Relaxed structures from a DFT study of the reaction Al-O + NH3 → Al-NH2 + H-O of one molecule with one Al-O bond in amorphous Zr2Al2O7

They can include metastable forms, forms that only their symmetry keeps from distorting, and reference structures, such as a clean host or a free molecule. Many lattices were held, and may come from another functional. Learned potentials proposed many of the starting structures, and made any amorphous part.

A cell of the film after the reaction (20 Al, 3 H, 1 N, 70 O and 20 Zr atoms), relaxed in r2SCAN+rVV10:
114
Lattice="10.9056 -0.0565 -0.1702 -0.058 10.5838 0.0321 -0.1712 0.032 10.5591" pbc="T T T"
O 3.303 4.974 0.018
Zr 9.9 5.328 0.156
O 5.981 6.101 0.178
Zr 4.024 6.929 0.213
Al 2.259 9.385 0.181
Al 7.598 2.853 0.476
O 0.577 3.986 0.636
O 3.991 8.944 0.761
O 8.738 7.022 0.946
O 9.148 0.093 1.059
O 7.75 4.539 1.091
Zr 6.819 10.075 1.234
Zr 4.813 1.981 1.37
Zr 10.576 2.376 1.407
O 2.265 6.847 1.364
O 3.139 0.908 1.818
O 7.192 1.746 1.779
Zr 2.038 4.862 1.774
Al 6.207 5.216 1.77
H 8.358 4.304 1.896
O 6.409 8.206 1.923
O 1.961 9.353 2.026
O 3.371 3.356 2.263
O 4.663 5.971 2.27
O 5.357 0.145 2.379
O 0.04 5.852 2.424
O 9.219 3.488 2.514
Al 3.728 9.77 2.474
O 0.343 0.8 2.559
O 5.823 3.604 2.712
Zr 8.355 7.728 2.794
Zr 1.046 7.789 2.757
O 10.216 8.756 2.791
Al 9.621 10.469 2.837
O 0.849 3.326 3.148
O 7.093 6.008 3.094
O 7.949 9.798 3.133
Al 5.446 7.238 3.354
Zr 2.075 1.527 3.461
O 4.068 8.349 3.615
Zr 7.468 2.587 3.763
O 2.593 5.514 3.769
O 9.267 1.331 3.919
Zr 4.24 4.269 4.038
Zr 10.254 4.598 3.986
O 3.247 0.005 4.269
O 9.294 6.61 4.277
O 6.809 7.922 4.452
O 6.639 1.058 4.705
O 3.327 2.574 4.711
O 1.435 7.921 4.738
O 8.298 4.16 4.762
O 5.264 5.898 4.883
O 0.939 0.88 5.243
Al 3.463 9.024 5.233
Zr 7.108 9.757 5.212
Al 10.309 1.627 5.32
Zr 7.424 6.068 5.308
Al 2.278 6.362 5.311
O 5.674 3.206 5.415
O 0.56 5.728 5.419
Zr 4.674 1.275 5.619
O 9.152 9.113 5.592
O 10.736 3.319 5.664
O 5.076 9.806 5.725
Zr 10.449 7.508 5.963
O 3.518 7.444 6.201
O 2.881 5.017 6.373
O 9.297 1.032 6.605
O 9.053 6.149 6.697
Al 1.714 0.468 6.784
O 2.296 9.416 6.781
O 6.791 4.947 6.946
Zr 4.814 5.859 7.041
O 6.308 7.316 7.036
O 3.252 1.252 7.131
Al 6.23 3.232 7.191
Zr 0.879 4.649 7.25
O 7.355 9.771 7.261
Al 9.119 9.938 7.34
O 5.676 1.557 7.5
O 0.899 6.731 7.606
O 10.354 8.693 7.722
Al 8.449 4.884 7.844
O 0.669 1.35 7.918
O 7.895 3.091 7.898
Al 3.174 8.225 7.881
O 4.753 4.04 8.078
Al 6.287 8.691 8.106
O 10.135 4.219 8.298
O 4.613 9.28 8.316
Zr 9.634 2.097 8.389
O 1.869 3.505 8.61
O 4.097 6.771 8.661
Zr 4.4 0.597 8.82
O 9.17 0.166 8.943
Al 0.482 7.888 9.079
Al 3.457 3.891 9.278
O 8.163 5.769 9.329
Al 1.708 1.76 9.369
O 2.241 8.125 9.42
O 2.472 0.126 9.51
H 5.638 2.809 9.484
O 6.888 8.597 9.771
O 3.442 2.272 10.033
H 5.821 4.306 10.084
O -0.027 6.571 10.072
N 5.814 3.312 10.34
Al 7.28 6.978 10.278
O 5.641 0.7 10.415
O 0.239 1.462 10.403
O 8.998 2.79 10.37
Al 10.093 10.433 10.367
O 0.279 9.173 10.45

A cell of the film after the gas was taken out (20 Al, 70 O and 20 Zr atoms), relaxed in r2SCAN+rVV10:
110
Lattice="10.9056 -0.0565 -0.1702 -0.058 10.5838 0.0321 -0.1712 0.032 10.5591" pbc="T T T"
O 5.933 0.81 -0.066
O 3.347 5.041 0.049
Zr 9.981 5.354 0.198
O 5.997 6.243 0.227
Zr 4.059 7.01 0.19
Al 2.289 9.46 0.181
O 6.221 3.706 0.534
O 0.631 3.989 0.64
Al 7.762 2.984 0.803
O 4.032 9.024 0.757
O 8.76 6.949 0.95
O 9.153 0.102 1.041
O 2.285 6.934 1.33
Zr 6.863 10.137 1.295
Zr 4.914 2.053 1.45
Zr 10.526 2.414 1.356
Al 6.024 5.101 1.662
O 3.216 0.954 1.83
Zr 2.096 4.944 1.771
O 7.24 1.739 1.94
O 8.989 3.829 1.937
O 6.442 8.265 1.936
O 1.992 9.416 2.029
O 4.578 5.946 2.254
O 5.402 0.177 2.449
O 3.296 3.369 2.361
O 0.108 5.906 2.401
O 0.363 0.832 2.498
Al 3.769 9.809 2.486
O 10.228 8.766 2.749
Zr 8.357 7.716 2.767
Zr 1.094 7.842 2.759
Al 9.653 10.503 2.811
O 7.058 5.925 2.91
O 5.727 3.539 2.954
O 0.701 3.345 3.152
O 8.002 9.825 3.189
Al 5.451 7.187 3.299
Zr 2.096 1.548 3.421
O 4.091 8.343 3.596
O 9.332 1.543 3.775
O 2.55 5.583 3.77
Zr 7.357 2.568 3.875
Zr 10.266 4.618 3.903
O 3.253 0.009 4.246
Zr 4.132 4.268 4.176
O 9.28 6.591 4.236
O 6.843 7.832 4.395
O 8.354 4.146 4.662
O 6.693 1.015 4.846
O 3.292 2.532 4.789
O 1.437 7.954 4.763
O 5.298 5.884 4.874
O 0.953 0.903 5.221
Zr 7.438 5.984 5.235
Al 3.446 9.025 5.209
Zr 7.08 9.665 5.229
Al 10.334 1.682 5.258
Al 2.263 6.395 5.342
O 0.539 5.713 5.391
O 5.667 3.184 5.519
O 9.144 9.069 5.583
Zr 4.684 1.257 5.689
O 10.753 3.354 5.652
O 5.061 9.779 5.732
Zr 10.44 7.481 5.956
O 3.526 7.463 6.208
O 2.967 4.992 6.28
O 9.355 1.014 6.534
O 9.044 6.145 6.691
Al 1.745 0.53 6.776
O 2.338 9.477 6.775
O 6.822 4.976 6.936
O 6.309 7.38 7.035
Zr 4.869 5.904 7.053
O 3.289 1.286 7.201
Zr 0.906 4.606 7.244
O 7.385 9.8 7.249
Al 6.236 3.249 7.287
Al 9.158 9.932 7.29
O 5.718 1.554 7.551
O 0.946 6.698 7.567
O 10.404 8.688 7.688
O 7.948 3.107 7.806
O 0.709 1.444 7.902
Al 8.475 4.886 7.86
Al 3.245 8.316 7.872
Al 6.322 8.743 8.131
O 4.879 4.112 8.193
O 10.186 4.216 8.291
Zr 9.618 2.087 8.355
O 4.665 9.367 8.375
O 1.993 3.553 8.645
O 4.115 6.825 8.652
O 9.229 0.149 8.892
Zr 4.489 0.708 8.924
Al 0.54 7.911 9.059
Al 3.581 3.957 9.346
Al 1.725 1.846 9.363
O 8.163 5.649 9.426
O 2.282 8.219 9.389
O 2.518 0.257 9.581
O 6.997 8.609 9.752
O 0.022 6.594 10.047
O 3.652 2.377 10.124
O 8.899 2.719 10.289
Al 7.316 6.981 10.27
Al 10.112 10.456 10.349
O 0.228 1.518 10.382
O 0.317 9.213 10.433
